Relaxed structures from a DFT study of Hf on Y's site in Y2O3 (Ia-3)

They can include metastable forms and reference structures, such as a clean host or a free molecule. Learned potentials proposed many of the starting structures, and made any amorphous part.

A periodic cell (HfO96Y63, charge +1), relaxed in HSE06:
160
Lattice="0 -10.5872 -10.5872 10.5872 0 10.5872 -10.5872 -10.5872 0" pbc="T T T"
O -1.492 -11.931 -9.535
O -4.112 -14.27 -9.315
O -6.56 -17.043 -8.984
Y -7.938 -18.526 -7.943
Y -4.948 -15.88 -7.942
Y -2.654 -13.227 -7.932
Y -0.342 -10.583 -7.939
O -6.558 -14.723 -6.893
O -4.017 -11.745 -6.911
O 1.273 -9.453 -6.923
O -6.452 -19.577 -6.567
O -4.137 -17.479 -6.567
O -1.16 -12.188 -6.584
O -8.981 -17.159 -6.453
O -3.673 -14.599 -6.468
O -1.598 -9.323 -6.458
Y -5.298 -13.231 -5.638
Y 0 -7.94 -5.639
Y -2.648 -16.223 -5.294
Y -7.941 -15.539 -5.295
Y -2.649 -10.929 -5.29
Y 2.647 -10.246 -5.294
Y -5.294 -18.528 -4.952
Y 0 -13.234 -4.951
O -3.692 -19.904 -4.135
O -6.896 -17.151 -4.134
O -1.607 -14.606 -4.138
O 1.606 -11.862 -4.138
O -3.688 -9.316 -4.13
O -1.163 -17.479 -4.033
O -6.463 -14.269 -4.012
O -4.139 -12.187 -4.026
O 1.162 -8.989 -4.033
O -1.144 -6.889 -4.017
O -4.025 -17.035 -3.692
O -9.318 -14.728 -3.685
O 1.268 -14.722 -3.697
O -1.269 -11.746 -3.697
O 4.024 -9.433 -3.692
Y -2.649 -18.521 -2.653
Y 2.648 -7.947 -2.653
Y -5.638 -15.884 -2.647
Y -0.348 -15.879 -2.648
Y -7.949 -13.261 -2.634
Y -2.648 -13.232 -2.647
Y 2.647 -13.236 -2.647
Y -4.956 -10.585 -2.645
Y 0.347 -10.589 -2.648
Y 5.637 -10.584 -2.647
Y -2.647 -7.935 -2.645
Y -0.334 -5.291 -2.636
O -1.275 -20.011 -1.611
O 1.268 -17.049 -1.605
O -4.027 -14.718 -1.604
O -6.603 -11.744 -1.598
O 4.026 -11.75 -1.604
O -1.269 -9.419 -1.605
O 1.274 -6.457 -1.611
O -1.161 -14.275 -1.271
O 1.16 -12.194 -1.271
O -4.135 -8.979 -1.271
O 6.458 -8.983 -1.267
O 4.128 -6.897 -1.267
O -1.605 -17.151 -1.159
O 3.702 -14.615 -1.159
O -9.525 -12.28 -1.169
O -3.703 -11.853 -1.159
O 1.604 -9.317 -1.159
O -1.595 -6.532 -1.157
O -1.064 -3.601 -1.169
O -6.898 -14.614 -1.147
O 6.897 -11.854 -1.148
Y -0.002 -18.527 -0.348
Y -5.292 -13.236 -0.344
Y 5.291 -13.233 -0.344
Y 0.001 -7.941 -0.348
Y 2.646 -16.229 -0.002
Y -2.646 -15.533 0
Y -7.949 -10.948 0.01
Y 2.645 -10.935 0
Y -2.647 -10.239 -0.002
Y 7.942 -10.237 -0.02
Y 2.644 -5.644 -0.019
Y -2.639 -4.933 0.01
Y 0 -13.234 0.347
Y -5.294 -7.94 0.344
Y 5.293 -7.94 0.347
Hf -0.001 -2.647 0.373
O 1.491 -3.95 1.052
O 1.606 -14.613 1.16
O -1.607 -11.855 1.16
O -6.91 -9.331 1.153
O 3.689 -9.314 1.161
O 6.897 -6.566 1.161
O -3.678 -6.55 1.153
O 1.157 -17.491 1.269
O -4.138 -14.272 1.272
O -6.477 -12.198 1.272
O 4.137 -12.196 1.272
O -1.158 -8.977 1.269
O 9.427 -9.009 1.267
O 1.159 -6.872 1.267
O -1.271 -14.722 1.607
O 1.27 -11.746 1.607
O -4.028 -9.425 1.603
O 6.572 -9.443 1.6
O 4.014 -6.438 1.6
O -1.2 -4.038 1.561
O 1.198 -1.255 1.561
Y 0.346 -15.882 2.646
Y -2.645 -13.233 2.648
Y 2.644 -13.236 2.648
Y -5.64 -10.588 2.646
Y -0.347 -10.586 2.646
Y 4.941 -10.585 2.646
Y -2.651 -7.942 2.644
Y 2.647 -7.94 2.648
Y 7.94 -7.942 2.648
Y 0.341 -5.298 2.649
Y 5.645 -5.296 2.646
Y 2.653 -2.654 2.655
O -4.03 -11.745 3.694
O 1.269 -9.426 3.693
O 9.317 -6.455 3.693
O -1.274 -6.428 3.664
O 4.016 -4.136 3.676
O 1.157 -14.278 4.03
O -1.158 -12.19 4.03
O 4.129 -8.981 4.026
O 6.457 -6.9 4.026
O 1.16 -3.693 4.003
O 3.687 -11.858 4.142
O -1.608 -9.309 4.134
O 1.597 -6.558 4.129
O 6.899 -4.023 4.142
O 3.672 -1.282 4.119
Y -0.001 -7.941 4.948
Y 5.297 -2.65 4.95
Y -2.648 -10.929 5.292
Y 2.642 -10.245 5.301
Y 7.944 -5.636 5.301
Y 2.647 -4.952 5.298
Y -0.001 -13.234 5.647
Y 5.293 -7.94 5.641
O 1.6 -11.862 6.497
O 3.687 -6.565 6.458
O 8.986 -4.019 6.497
O 1.143 -8.991 6.571
O 4.138 -3.693 6.562
O 6.462 -1.612 6.575
O -1.27 -11.74 6.902
O 4.019 -9.43 6.898
O 6.567 -6.451 6.898
Y 2.646 -7.946 7.943
Y 4.955 -5.296 7.942
Y 0.334 -10.59 7.951
Y 7.948 -2.62 7.953
O 6.602 -4.137 8.989
O 4.134 -6.902 9.316
O 1.594 -9.349 9.43

A periodic cell (HfO96Y63, net moment 1 μB), relaxed in HSE06:
160
Lattice="0 -10.5872 -10.5872 10.5872 0 10.5872 -10.5872 -10.5872 0" pbc="T T T"
O -1.6 -11.861 -9.428
O -4.135 -14.28 -9.315
O -6.561 -17.04 -8.979
Y -7.942 -18.529 -7.938
Y -4.947 -15.877 -7.939
Y -2.654 -13.228 -7.946
Y -0.351 -10.585 -7.939
O -6.563 -14.71 -6.896
O -4.039 -11.734 -6.899
O 1.265 -9.427 -6.902
O -6.448 -19.564 -6.58
O -4.122 -17.479 -6.565
O -1.162 -12.196 -6.568
O -1.609 -9.317 -6.455
O -8.98 -17.151 -6.449
O -3.688 -14.602 -6.45
Y -5.297 -13.229 -5.64
Y 0.008 -7.945 -5.629
Y -2.642 -16.219 -5.293
Y -7.936 -15.545 -5.282
Y -2.649 -10.932 -5.295
Y 2.644 -10.244 -5.296
Y -0.005 -13.243 -4.955
Y -5.291 -18.526 -4.95
O -3.687 -19.891 -4.124
O -6.886 -17.158 -4.104
O -1.609 -14.607 -4.131
O 1.594 -11.873 -4.149
O -3.698 -9.313 -4.142
O -1.129 -17.469 -4.043
O -6.453 -14.269 -4.021
O -4.138 -12.19 -4.024
O 1.174 -8.99 -4.011
O -1.156 -6.899 -4.016
O 4.033 -9.437 -3.752
O -4.009 -17.024 -3.693
O 1.266 -14.75 -3.717
O -9.314 -14.724 -3.683
O -1.277 -11.75 -3.697
Y -2.623 -18.523 -2.656
Y 2.636 -13.259 -2.653
Y -4.95 -10.588 -2.653
Y 0.337 -10.593 -2.655
Y -5.633 -15.873 -2.643
Y -0.343 -15.875 -2.643
Y -7.939 -13.233 -2.647
Y -2.645 -13.233 -2.642
Y 5.586 -10.52 -2.558
Y 2.72 -8.016 -2.57
Y -2.649 -7.94 -2.644
Y -0.334 -5.3 -2.634
O 4.027 -11.86 -1.66
O -1.241 -20.017 -1.607
O 1.275 -17.045 -1.608
O -4.022 -14.712 -1.598
O -6.566 -11.738 -1.608
O -1.289 -9.431 -1.606
O 1.28 -6.457 -1.542
O -1.157 -14.269 -1.268
O -9.431 -12.194 -1.272
O 1.171 -12.191 -1.278
O -4.144 -8.982 -1.272
O 6.562 -8.918 -1.252
O -1.16 -3.692 -1.266
O -1.586 -17.144 -1.157
O 3.686 -14.642 -1.158
O -3.694 -11.852 -1.16
O 1.528 -9.332 -1.153
O 4.155 -6.82 -1.219
O -1.604 -6.567 -1.153
O -6.91 -14.598 -1.141
O 6.894 -11.844 -1.145
Y 5.29 -13.237 -0.356
Y 0.003 -18.528 -0.347
Y -5.292 -13.231 -0.344
Y -0.007 -7.963 -0.341
Y 2.709 -10.885 -0.072
Y 2.647 -16.235 0.004
Y -2.657 -15.547 0.005
Y -7.941 -10.936 0
Y -2.658 -10.24 -0.002
Y 7.945 -10.23 -0.004
Y 2.659 -5.649 0.01
Y -2.649 -4.946 -0.002
Y 0.014 -13.222 0.344
Y 5.219 -8.043 0.305
Y -0.004 -2.65 0.345
Y -5.296 -7.942 0.352
O 1.611 -14.61 1.161
O -1.603 -11.849 1.16
O -6.902 -9.32 1.155
O -3.685 -6.566 1.163
O 6.855 -6.574 1.15
O 1.598 -4.054 1.161
O 1.157 -17.487 1.272
O -4.145 -14.283 1.276
O -6.458 -12.195 1.269
O 4.15 -12.152 1.263
O -1.174 -8.979 1.272
O 9.418 -8.98 1.271
O 1.24 -7.019 1.348
O 3.496 -9.272 1.35
O -1.271 -14.722 1.605
O 1.274 -11.743 1.608
O -4.026 -9.427 1.611
O 6.516 -9.441 1.606
O -1.263 -4.146 1.61
O 1.269 -1.169 1.606
O 3.948 -6.558 1.739
Y 0.347 -15.879 2.649
Y -2.646 -13.235 2.649
Y 2.638 -13.22 2.634
Y -5.643 -10.588 2.649
Y -0.34 -10.589 2.622
Y -2.65 -7.943 2.649
Y 7.924 -7.936 2.633
Y 0.361 -5.297 2.637
Y 2.652 -2.647 2.647
Y 4.916 -10.581 2.66
Hf 2.641 -7.935 2.665
Y 5.64 -5.314 2.654
O 1.318 -9.331 3.589
O -4.022 -11.743 3.692
O -1.24 -6.451 3.685
O 9.315 -6.457 3.687
O 4.027 -4.133 3.675
O 1.165 -14.274 4.026
O -1.152 -12.184 4.021
O 4.035 -8.844 3.993
O 6.458 -6.905 4.031
O 1.154 -3.726 4.015
O 3.686 -11.819 4.137
O -1.572 -9.313 4.145
O 1.71 -6.616 4.063
O 6.896 -4.033 4.132
O 3.685 -1.277 4.127
Y 0 -7.928 4.931
Y 5.301 -2.637 4.958
Y -2.66 -10.927 5.315
Y 2.631 -10.218 5.292
Y 7.95 -5.64 5.297
Y 2.671 -4.951 5.286
Y -0.004 -13.237 5.639
Y 5.293 -7.917 5.647
O 1.608 -11.848 6.438
O 1.155 -8.983 6.534
O 3.684 -6.565 6.46
O 8.985 -4.026 6.459
O 4.133 -3.713 6.549
O 6.447 -1.598 6.572
O -1.267 -11.747 6.9
O 4.02 -9.435 6.863
O 6.559 -6.453 6.897
Y 0.349 -10.591 7.938
Y 2.646 -7.939 7.943
Y 4.944 -5.295 7.948
Y 7.925 -2.631 7.938
O 6.562 -4.135 8.983
O 4.133 -6.915 9.316
O 1.615 -9.32 9.418

A periodic cell (HfO96Y63, charge -1), relaxed in HSE06:
160
Lattice="0 -10.5872 -10.5872 10.5872 0 10.5872 -10.5872 -10.5872 0" pbc="T T T"
O -1.597 -11.852 -9.428
O -4.142 -14.272 -9.32
O -6.565 -17.042 -8.979
Y -7.938 -18.536 -7.945
Y -4.945 -15.881 -7.944
Y -2.645 -13.233 -7.946
Y -0.323 -10.598 -7.949
O -6.569 -14.728 -6.917
O -4.022 -11.747 -6.902
O 1.278 -9.433 -6.903
O -6.445 -19.572 -6.569
O -4.14 -17.483 -6.558
O -1.154 -12.195 -6.572
O -8.984 -17.156 -6.463
O -3.688 -14.613 -6.46
O -1.599 -9.322 -6.459
Y -5.293 -13.238 -5.654
Y -0.005 -7.944 -5.642
Y -2.647 -16.222 -5.291
Y -7.948 -15.537 -5.31
Y -2.646 -10.934 -5.291
Y 2.656 -10.262 -5.311
Y 0.006 -13.242 -4.962
Y -5.3 -18.531 -4.948
O -3.689 -19.892 -4.128
O -6.901 -17.153 -4.142
O -1.611 -14.613 -4.133
O -6.458 -14.283 -4.068
O 1.611 -11.864 -4.142
O -3.688 -9.334 -4.117
O -1.166 -17.486 -4.014
O -4.144 -12.204 -4.032
O 1.165 -8.987 -4.032
O -1.166 -6.895 -4.036
O -4.023 -17.017 -3.674
O -9.324 -14.717 -3.716
O 1.263 -14.72 -3.678
O -1.27 -11.752 -3.695
O 4.026 -9.434 -3.696
Y -5.665 -15.885 -2.665
Y -7.938 -13.218 -2.695
Y 0.344 -10.581 -2.652
Y -2.655 -18.519 -2.635
Y -0.357 -15.873 -2.647
Y -2.684 -13.201 -2.616
Y 2.645 -13.237 -2.647
Y -4.93 -10.641 -2.589
Y 5.638 -10.584 -2.643
Y -2.643 -7.94 -2.648
Y 2.638 -7.922 -2.627
Y -0.337 -5.299 -2.65
O -1.271 -20.008 -1.605
O 1.265 -17.04 -1.604
O 4.024 -11.749 -1.606
O -1.248 -9.403 -1.607
O 1.277 -6.443 -1.623
O -4.168 -14.646 -1.498
O -6.503 -11.895 -1.529
O -6.949 -14.6 -1.279
O -1.187 -14.277 -1.271
O -9.418 -12.186 -1.293
O 1.151 -12.195 -1.275
O -4.135 -8.967 -1.261
O 6.456 -8.988 -1.266
O 4.152 -6.889 -1.255
O -1.166 -3.682 -1.28
O -1.615 -17.137 -1.155
O 3.683 -14.613 -1.151
O 6.9 -11.858 -1.153
O -3.58 -11.796 -1.199
O 1.616 -9.319 -1.16
O -1.602 -6.553 -1.159
Y -0.004 -18.526 -0.347
Y 5.292 -13.237 -0.35
Y 0.036 -7.904 -0.345
Hf -5.522 -13.528 -0.169
Y 2.645 -16.231 0
Y -2.654 -15.502 0
Y -7.92 -10.945 -0.017
Y 2.647 -10.941 -0.003
Y -2.632 -10.234 -0.007
Y 7.942 -10.237 0.008
Y -2.647 -4.944 -0.005
Y 2.788 -5.561 0.123
Y -0.005 -13.225 0.343
Y -0.002 -2.646 0.334
Y -5.286 -7.94 0.351
Y 5.291 -7.947 0.366
O 1.499 -4.042 1.14
O 1.597 -14.612 1.15
O -4.052 -14.098 1.185
O -6.344 -12.174 1.187
O -1.567 -11.832 1.169
O 3.687 -9.359 1.164
O -6.894 -9.322 1.153
O -3.689 -6.556 1.16
O 6.894 -6.523 1.151
O 1.16 -17.49 1.267
O 4.135 -12.208 1.269
O -1.134 -8.953 1.282
O 9.433 -8.983 1.269
O 1.188 -6.896 1.29
O -1.269 -14.717 1.605
O 1.275 -11.746 1.604
O -4.012 -9.412 1.614
O 6.565 -9.427 1.608
O -1.298 -4.138 1.607
O 1.318 -1.173 1.575
O 4.041 -6.607 1.697
Y 5.542 -5.181 2.504
Y 2.751 -2.773 2.538
Y 0.342 -15.885 2.639
Y -2.627 -13.201 2.65
Y 2.642 -13.236 2.64
Y -5.619 -10.589 2.637
Y -0.34 -10.573 2.648
Y 4.943 -10.595 2.649
Y -2.639 -7.935 2.646
Y 0.334 -5.299 2.647
Y 2.632 -7.976 2.662
Y 7.917 -7.916 2.656
O -4.01 -11.728 3.702
O 1.26 -9.453 3.724
O -1.278 -6.45 3.703
O 9.317 -6.45 3.682
O 4.031 -4.162 3.786
O 1.149 -14.279 4.012
O -1.149 -12.17 4.032
O 4.133 -9.019 4.049
O 6.45 -6.921 4.032
O 1.177 -3.714 4.011
O 3.682 -11.87 4.134
O -1.612 -9.309 4.14
O 6.891 -4.006 4.083
O 3.712 -1.286 4.085
O 1.593 -6.583 4.153
Y -0.004 -7.943 4.961
Y 5.292 -2.651 4.952
Y -2.647 -10.923 5.3
Y 2.652 -10.247 5.307
Y 7.907 -5.636 5.259
Y 2.639 -4.962 5.304
Y -0.013 -13.237 5.634
Y 5.304 -7.952 5.641
O 1.585 -11.85 6.436
O 8.965 -4.018 6.437
O 3.689 -6.581 6.466
O 1.156 -8.979 6.578
O 4.139 -3.686 6.59
O 6.449 -1.596 6.569
O -1.276 -11.744 6.905
O 4.015 -9.468 6.945
O 6.56 -6.451 6.899
Y 0.34 -10.585 7.941
Y 2.654 -7.949 7.947
Y 4.945 -5.3 7.942
Y 7.936 -2.652 7.936
O 6.558 -4.135 8.981
O 4.132 -6.898 9.327
O 1.608 -9.325 9.436

A periodic cell (HfO96Y63, charge +1), relaxed in DD-r2SCAN (26.7% exact exchange):
160
Lattice="0 -10.5661 -10.5661 10.5661 0 10.5661 -10.5661 -10.5661 0" pbc="T T T"
O -1.487 -11.908 -9.518
O -4.103 -14.242 -9.297
O -6.547 -17.009 -8.966
Y -7.921 -18.489 -7.926
Y -4.94 -15.848 -7.925
Y -2.648 -13.199 -7.918
Y -0.339 -10.563 -7.923
O -6.545 -14.693 -6.879
O -4.009 -11.721 -6.897
O 1.271 -9.435 -6.91
O -6.439 -19.537 -6.554
O -4.129 -17.444 -6.554
O -1.158 -12.164 -6.571
O -3.665 -14.57 -6.456
O -8.962 -17.125 -6.44
O -1.595 -9.305 -6.446
Y -5.287 -13.205 -5.624
Y 0.001 -7.925 -5.626
Y -2.643 -16.188 -5.283
Y -7.925 -15.509 -5.284
Y -2.643 -10.906 -5.279
Y 2.642 -10.227 -5.283
Y -5.284 -18.491 -4.943
Y -0.001 -13.207 -4.943
O -3.684 -19.864 -4.126
O -6.883 -17.117 -4.126
O -1.604 -14.577 -4.129
O 1.603 -11.838 -4.129
O -3.68 -9.298 -4.121
O -1.161 -17.444 -4.025
O -6.45 -14.24 -4.004
O -4.131 -12.163 -4.017
O 1.159 -8.971 -4.025
O -1.142 -6.876 -4.008
O -4.018 -17.001 -3.684
O -9.3 -14.698 -3.677
O 1.265 -14.693 -3.69
O -1.266 -11.722 -3.69
O 4.016 -9.414 -3.684
Y -2.644 -18.484 -2.647
Y -5.625 -15.852 -2.641
Y -0.346 -15.847 -2.642
Y -7.934 -13.234 -2.627
Y -2.643 -13.205 -2.641
Y 2.642 -13.21 -2.641
Y -4.948 -10.564 -2.639
Y 0.345 -10.568 -2.642
Y 5.624 -10.564 -2.641
Y -2.641 -7.919 -2.639
Y 2.643 -7.931 -2.647
Y -0.332 -5.28 -2.63
O -1.273 -19.971 -1.608
O 1.265 -17.015 -1.602
O -4.019 -14.689 -1.6
O -6.59 -11.72 -1.594
O 4.018 -11.727 -1.6
O -1.266 -9.401 -1.602
O 1.272 -6.444 -1.607
O -1.159 -14.246 -1.268
O 1.158 -12.17 -1.268
O -4.126 -8.96 -1.268
O 6.445 -8.966 -1.264
O 4.12 -6.884 -1.264
O -1.602 -17.117 -1.156
O 3.694 -14.586 -1.156
O -9.507 -12.256 -1.165
O -3.695 -11.829 -1.156
O 1.601 -9.298 -1.156
O -1.592 -6.519 -1.154
O -1.061 -3.593 -1.165
O -6.885 -14.584 -1.144
O 6.883 -11.831 -1.144
Y -0.003 -18.49 -0.345
Y -5.282 -13.209 -0.341
Y 5.281 -13.207 -0.341
Y 0.001 -7.925 -0.345
Y 2.64 -16.195 -0.002
Y -2.641 -15.504 0
Y -7.935 -10.924 0.011
Y 2.64 -10.912 0
Y -2.642 -10.22 -0.002
Y 7.927 -10.219 -0.018
Y 2.638 -5.63 -0.018
Y -2.632 -4.925 0.011
Y -0.001 -13.207 0.345
Y -5.284 -7.924 0.342
Y 5.282 -7.924 0.345
Hf -0.001 -2.641 0.37
O 1.486 -3.941 1.048
O 1.603 -14.584 1.158
O -1.604 -11.831 1.158
O -6.897 -9.313 1.151
O 3.681 -9.296 1.159
O 6.884 -6.553 1.159
O -3.67 -6.536 1.151
O 1.154 -17.457 1.267
O -4.13 -14.243 1.27
O -6.465 -12.174 1.269
O 4.129 -12.172 1.27
O -1.155 -8.959 1.267
O 9.409 -8.992 1.264
O 1.156 -6.857 1.264
O -1.269 -14.693 1.604
O 1.268 -11.722 1.605
O -4.02 -9.406 1.6
O 6.559 -9.424 1.597
O 4.006 -6.425 1.597
O -1.195 -4.027 1.556
O 1.194 -1.256 1.556
Y 0.343 -15.85 2.642
Y -2.64 -13.206 2.643
Y 2.638 -13.209 2.643
Y -5.627 -10.567 2.641
Y -0.344 -10.565 2.642
Y 4.933 -10.563 2.642
Y -2.646 -7.927 2.64
Y 2.641 -7.923 2.643
Y 7.924 -7.926 2.643
Y 0.338 -5.286 2.643
Y 5.632 -5.286 2.642
Y 2.647 -2.65 2.648
O -4.022 -11.722 3.687
O 1.266 -9.407 3.686
O -1.272 -6.414 3.656
O 9.299 -6.442 3.686
O 4.008 -4.128 3.669
O 1.155 -14.249 4.023
O -1.156 -12.166 4.023
O 4.12 -8.962 4.019
O 6.445 -6.887 4.019
O 1.157 -3.685 3.995
O 3.679 -11.834 4.135
O -1.605 -9.291 4.126
O 1.593 -6.544 4.121
O 6.886 -4.015 4.135
O 3.664 -1.279 4.111
Y -0.002 -7.925 4.94
Y 5.286 -2.645 4.942
Y -2.643 -10.906 5.283
Y 2.637 -10.226 5.291
Y 7.929 -5.623 5.291
Y 2.642 -4.944 5.287
Y -0.001 -13.207 5.635
Y 5.283 -7.924 5.629
O 3.679 -6.551 6.445
O 1.597 -11.838 6.485
O 8.968 -4.011 6.485
O 4.13 -3.686 6.549
O 1.14 -8.973 6.558
O 6.449 -1.609 6.562
O -1.267 -11.717 6.89
O 4.011 -9.411 6.885
O 6.554 -6.438 6.885
Y 0.331 -10.569 7.936
Y 2.64 -7.93 7.927
Y 4.947 -5.285 7.927
Y 7.933 -2.615 7.939
O 6.588 -4.129 8.972
O 4.125 -6.889 9.298
O 1.591 -9.33 9.412

A periodic cell (HfO96Y63, net moment 1 μB), relaxed in DD-r2SCAN (26.7% exact exchange):
160
Lattice="0 -10.5661 -10.5661 10.5661 0 10.5661 -10.5661 -10.5661 0" pbc="T T T"
O -1.598 -11.837 -9.409
O -4.128 -14.252 -9.296
O -6.549 -17.006 -8.961
Y -7.927 -18.492 -7.922
Y -4.94 -15.845 -7.922
Y -2.65 -13.201 -7.93
Y -0.349 -10.564 -7.923
O -6.551 -14.68 -6.882
O -4.032 -11.71 -6.884
O 1.261 -9.408 -6.888
O -6.437 -19.524 -6.566
O -4.115 -17.444 -6.551
O -1.161 -12.171 -6.555
O -8.964 -17.116 -6.436
O -3.682 -14.573 -6.437
O -1.608 -9.298 -6.442
Y -5.288 -13.202 -5.626
Y 0.006 -7.928 -5.616
Y -2.638 -16.184 -5.282
Y -7.921 -15.515 -5.272
Y -2.644 -10.908 -5.284
Y 2.638 -10.225 -5.285
Y -5.282 -18.489 -4.941
Y -0.006 -13.216 -4.947
O -3.681 -19.85 -4.116
O -6.875 -17.123 -4.094
O -1.607 -14.577 -4.122
O 1.59 -11.848 -4.14
O -3.692 -9.294 -4.134
O -1.127 -17.433 -4.035
O -6.441 -14.24 -4.013
O -4.131 -12.165 -4.016
O 1.171 -8.97 -4.002
O -1.156 -6.885 -4.008
O -4.002 -16.99 -3.685
O -9.297 -14.694 -3.675
O 1.262 -14.721 -3.71
O -1.275 -11.726 -3.689
O 4.024 -9.418 -3.745
Y -2.617 -18.485 -2.651
Y -5.62 -15.841 -2.637
Y -0.342 -15.842 -2.636
Y -7.925 -13.206 -2.641
Y -2.641 -13.206 -2.636
Y 2.629 -13.233 -2.648
Y -4.943 -10.566 -2.647
Y 0.333 -10.571 -2.648
Y 5.572 -10.499 -2.553
Y 2.714 -7.999 -2.563
Y -2.645 -7.924 -2.639
Y -0.333 -5.289 -2.629
O 4.018 -11.839 -1.657
O -1.238 -19.977 -1.604
O 1.272 -17.011 -1.605
O -4.015 -14.682 -1.595
O -6.554 -11.715 -1.605
O -1.288 -9.411 -1.603
O 1.278 -6.444 -1.54
O -1.156 -14.24 -1.264
O -9.414 -12.17 -1.269
O 1.168 -12.166 -1.275
O -4.137 -8.963 -1.269
O -1.159 -3.684 -1.264
O -1.584 -17.109 -1.154
O 3.677 -14.613 -1.156
O -3.688 -11.827 -1.157
O 6.551 -8.899 -1.249
O 4.146 -6.804 -1.216
O -6.897 -14.568 -1.138
O 6.879 -11.821 -1.141
O 1.522 -9.313 -1.15
O -1.602 -6.553 -1.15
Y 5.277 -13.212 -0.353
Y 0.003 -18.491 -0.345
Y -5.283 -13.203 -0.341
Y -0.008 -7.946 -0.337
Y 2.704 -10.86 -0.071
Y 2.641 -16.201 0.004
Y -2.653 -15.518 0.005
Y -7.927 -10.912 0
Y -2.653 -10.221 -0.001
Y 7.929 -10.212 -0.004
Y 2.654 -5.636 0.012
Y -2.645 -4.938 -0.002
Y 0.014 -13.195 0.341
Y 5.206 -8.028 0.301
Y -5.286 -7.926 0.35
Y -0.005 -2.644 0.343
O 6.837 -6.562 1.146
O 1.607 -14.58 1.159
O -1.6 -11.825 1.158
O -6.89 -9.301 1.154
O -3.678 -6.552 1.161
O 1.593 -4.046 1.159
O 1.153 -17.452 1.27
O -4.139 -14.255 1.274
O -6.447 -12.17 1.267
O 4.142 -12.126 1.262
O -1.173 -8.96 1.271
O 9.399 -8.962 1.268
O 1.239 -7.007 1.346
O 3.486 -9.253 1.354
O -1.27 -14.692 1.602
O 1.273 -11.717 1.603
O -4.019 -9.408 1.608
O 6.502 -9.423 1.603
O -1.262 -4.137 1.607
O 1.265 -1.166 1.603
O 3.937 -6.548 1.738
Y 0.343 -15.847 2.644
Y -2.642 -13.208 2.644
Y 2.634 -13.193 2.628
Y -5.632 -10.567 2.644
Y -0.337 -10.566 2.617
Y -2.646 -7.927 2.646
Y 7.907 -7.921 2.627
Y 0.357 -5.288 2.631
Y 5.624 -5.304 2.648
Y 2.644 -2.642 2.643
Y 4.906 -10.557 2.658
Hf 2.634 -7.92 2.66
O 1.315 -9.31 3.581
O -4.015 -11.719 3.685
O -1.239 -6.438 3.678
O 9.295 -6.443 3.679
O 4.017 -4.125 3.668
O 1.163 -14.244 4.018
O -1.151 -12.159 4.014
O 4.022 -8.825 3.985
O 6.443 -6.891 4.022
O 1.15 -3.718 4.007
O 3.677 -11.795 4.13
O -1.57 -9.294 4.137
O 1.706 -6.604 4.052
O 6.881 -4.025 4.124
O 3.676 -1.274 4.12
Y 0 -7.91 4.923
Y 5.288 -2.632 4.95
Y -2.655 -10.903 5.304
Y 2.623 -10.199 5.28
Y 7.932 -5.627 5.286
Y 2.664 -4.944 5.275
Y -0.005 -13.211 5.627
Y 5.28 -7.902 5.633
O 1.604 -11.824 6.425
O 3.675 -6.553 6.447
O 8.965 -4.018 6.446
O 1.152 -8.964 6.521
O 4.123 -3.706 6.535
O 6.431 -1.592 6.56
O 4.01 -9.417 6.849
O -1.266 -11.723 6.886
O 6.544 -6.441 6.882
Y 0.346 -10.57 7.922
Y 2.64 -7.924 7.927
Y 4.935 -5.285 7.932
Y 7.908 -2.625 7.924
O 6.548 -4.128 8.964
O 4.124 -6.902 9.298
O 1.611 -9.301 9.399
